Relaxed point defects in LaRuOsSi2 (I-4m2)

Each is one defect in a periodic cell, named by the atoms that it adds and removes. Nearby atoms may have rearranged, and its site needn't be the most stable one. Unless it was free, the lattice is the bulk crystal's, which may come from another functional.

One La vacancy (La9Os10Ru10Si20), relaxed in PBEsol:
49
Lattice="-8.4006 4.2003 0 -6.3004 -6.3004 -4.9414 -4.2003 0 9.8828" pbc="T T T"
Si -8.393 -4.21 -3.613
Ru -10.5 -4.199 -2.484
Ru -6.301 -4.227 -2.487
Os -12.63 -2.1 -2.484
Os -8.409 -2.102 -2.477
Ru -10.513 0.009 -2.47
Si -10.527 -2.102 -1.369
Si -6.299 -2.126 -1.375
Si -14.703 -2.1 -1.341
Si -10.49 2.108 -1.321
La -12.599 -4.198 0.001
La -8.411 -4.197 -0.007
La -12.605 -0.018 0.003
La -8.407 -0.017 -0.005
La -4.2 -0.009 -0.004
Si -6.297 -2.101 1.345
Si -10.492 2.107 1.33
Si -6.308 2.109 1.326
Si -14.725 -2.099 1.369
Si -10.507 -2.122 1.375
Os -10.502 -4.226 2.489
Ru -16.827 -2.099 2.479
Ru -12.612 -2.104 2.481
Ru -8.396 -2.101 2.47
Ru -4.194 -2.105 2.467
Os -14.709 0.007 2.476
Os -10.507 0.003 2.471
Os -6.289 0.006 2.46
Os -2.075 -0.001 2.462
Ru -8.4 2.126 2.454
Si -12.594 -4.208 3.616
Si -8.409 -4.207 3.613
Si -12.606 0.002 3.597
Si -8.395 0.024 3.568
Si -4.178 0 3.574
La -14.7 -2.092 4.944
La -10.495 -2.084 4.947
La -6.293 -2.084 4.939
La -10.495 2.098 4.949
Si -8.41 -4.209 6.263
Si -12.601 0.024 6.317
Si -8.374 0.001 6.311
Si -4.199 0 6.285
Os -8.386 -2.112 7.412
Ru -10.492 0 7.417
Ru -6.272 0 7.426
Os -12.6 2.127 7.43
Os -8.4 2.099 7.428
Si -10.508 2.109 8.555

One Ru vacancy (La10Os10Ru9Si20), relaxed in PBEsol:
49
Lattice="-8.4006 4.2003 0 -6.3004 -6.3004 -4.9414 -4.2003 0 9.8828" pbc="T T T"
La -6.3 -6.288 -4.903
Si -8.325 -4.203 -3.484
Ru -10.484 -4.208 -2.47
Os -12.581 -2.123 -2.469
Os -8.422 -2.08 -2.471
Ru -10.519 0.006 -2.468
Si -6.302 -2.168 -1.459
Si -14.704 -2.031 -1.461
Si -10.502 -2.101 -1.318
Si -10.479 2.107 -1.323
La -8.39 -4.205 -0.029
La -12.623 -0.001 -0.032
La -8.388 0.001 -0.003
La -4.21 0.008 -0.004
Si -10.504 -2.097 1.342
Si -6.31 -2.12 1.344
Si -10.509 2.076 1.331
Si -6.289 2.08 1.336
Si -14.701 -2.083 1.358
Os -10.502 -4.198 2.456
Ru -16.803 -2.094 2.474
Ru -12.6 -2.096 2.476
Ru -8.407 -2.107 2.472
Ru -4.211 -2.111 2.46
Os -14.711 0.001 2.499
Os -10.504 -0.004 2.473
Os -6.306 -0.011 2.467
Os -2.124 -0.027 2.471
Ru -8.399 2.111 2.466
Si -12.584 -4.193 3.604
Si -8.424 -4.201 3.608
Si -12.597 0.002 3.606
Si -8.406 -0.001 3.59
Si -4.222 -0.016 3.607
La -14.702 -2.097 4.945
La -6.307 -2.108 4.943
La -10.488 2.098 4.939
La -6.312 2.098 4.939
La -10.499 -2.109 4.981
Si -12.61 0.02 6.28
Si -8.388 0.022 6.284
Si -4.199 -0.001 6.283
Si -8.475 -4.199 6.402
Os -8.376 -2.077 7.419
Ru -10.499 -0.009 7.408
Ru -6.291 0.007 7.424
Os -12.598 2.105 7.418
Os -8.391 2.11 7.419
Si -10.498 2.101 8.533

One Os vacancy (La10Os9Ru10Si20), relaxed in PBEsol:
49
Lattice="-8.4006 4.2003 0 -6.3004 -6.3004 -4.9414 -4.2003 0 9.8828" pbc="T T T"
Si -8.408 -4.202 -3.609
Ru -10.498 -4.197 -2.472
Ru -6.292 -4.201 -2.505
Os -12.593 -2.093 -2.472
Os -8.403 -2.107 -2.476
Ru -10.499 -0.003 -2.45
Si -6.301 -2.118 -1.364
Si -14.691 -2.08 -1.349
Si -10.498 -2.105 -1.336
Si -10.502 2.101 -1.337
La -8.369 -4.199 0.031
La -12.62 0.004 0.026
La -8.391 0.002 0.004
La -4.213 0.003 0.002
Si -10.5 -2.1 1.322
Si -10.483 2.116 1.338
Si -6.294 2.099 1.353
Si -6.297 -2.173 1.461
Si -14.698 -2.03 1.457
Os -10.478 -4.207 2.47
Ru -16.825 -2.121 2.462
Ru -12.58 -2.119 2.471
Ru -8.42 -2.079 2.469
Ru -4.178 -2.074 2.472
Os -10.524 0.007 2.473
Os -6.304 -0.017 2.472
Os -2.091 0.012 2.483
Ru -8.396 2.109 2.472
Si -8.323 -4.201 3.482
Si -12.68 0.002 3.486
Si -12.591 -4.218 3.601
Si -8.413 0.019 3.602
Si -4.195 0.024 3.611
La -10.494 -6.296 4.939
La -14.703 -2.083 4.902
La -10.499 -2.102 4.935
La -6.3 -2.12 4.904
La -10.492 2.093 4.945
La -6.311 2.098 4.945
Si -8.373 -4.2 6.279
Si -12.62 -0.009 6.283
Si -8.401 0.001 6.292
Si -4.223 -0.006 6.264
Os -8.396 -2.106 7.409
Ru -10.508 -0.008 7.403
Ru -6.303 -0.004 7.409
Os -12.612 2.094 7.398
Os -8.401 2.115 7.413
Si -10.513 2.08 8.536

One Si vacancy (La10Os10Ru10Si19), relaxed in PBEsol:
49
Lattice="-8.4006 4.2003 0 -6.3004 -6.3004 -4.9414 -4.2003 0 9.8828" pbc="T T T"
Si -8.39 -4.257 -3.53
Ru -10.505 -4.222 -2.456
Os -12.658 -2.195 -2.454
Os -8.409 -2.124 -2.456
Ru -10.496 -0.017 -2.45
Ru -6.296 -4.311 -2.43
Si -6.31 -2.147 -1.352
Si -10.514 -2.118 -1.341
Si -10.505 2.091 -1.344
La -12.602 -4.185 0.022
La -8.376 -4.234 -0.024
La -12.643 -0.058 -0.043
La -8.399 0.02 0.042
La -4.177 -0.016 0.017
Si -10.529 2.06 1.291
Si -6.293 2.055 1.314
Si -10.486 -2.09 1.356
Si -6.31 -2.099 1.353
Si -14.692 -2.107 1.484
Os -10.492 -4.195 2.472
Ru -16.807 -2.103 2.504
Ru -12.577 -2.089 2.512
Ru -8.402 -2.058 2.498
Ru -4.206 -2.096 2.468
Os -2.032 -0.107 2.5
Os -14.695 0.011 2.511
Os -10.506 0.026 2.475
Os -6.296 0.011 2.489
Ru -8.415 2.518 2.548
Si -12.581 -4.208 3.616
Si -8.404 -4.183 3.608
Si -12.591 0.018 3.634
Si -4.18 -0.012 3.613
Si -8.408 0.119 3.562
La -10.497 -6.28 4.903
La -14.718 -2.107 4.986
La -10.492 -2.134 4.993
La -6.315 -2.095 4.954
La -10.497 2.108 4.974
Si -8.407 -4.243 6.349
Si -12.598 -0.011 6.302
Si -8.412 0.002 6.305
Si -4.202 -0.004 6.303
Os -8.405 -2.115 7.427
Ru -10.507 -0.021 7.434
Ru -6.305 -0.006 7.413
Os -12.603 2.092 7.431
Os -8.394 2.087 7.467
Si -10.506 2.082 8.559
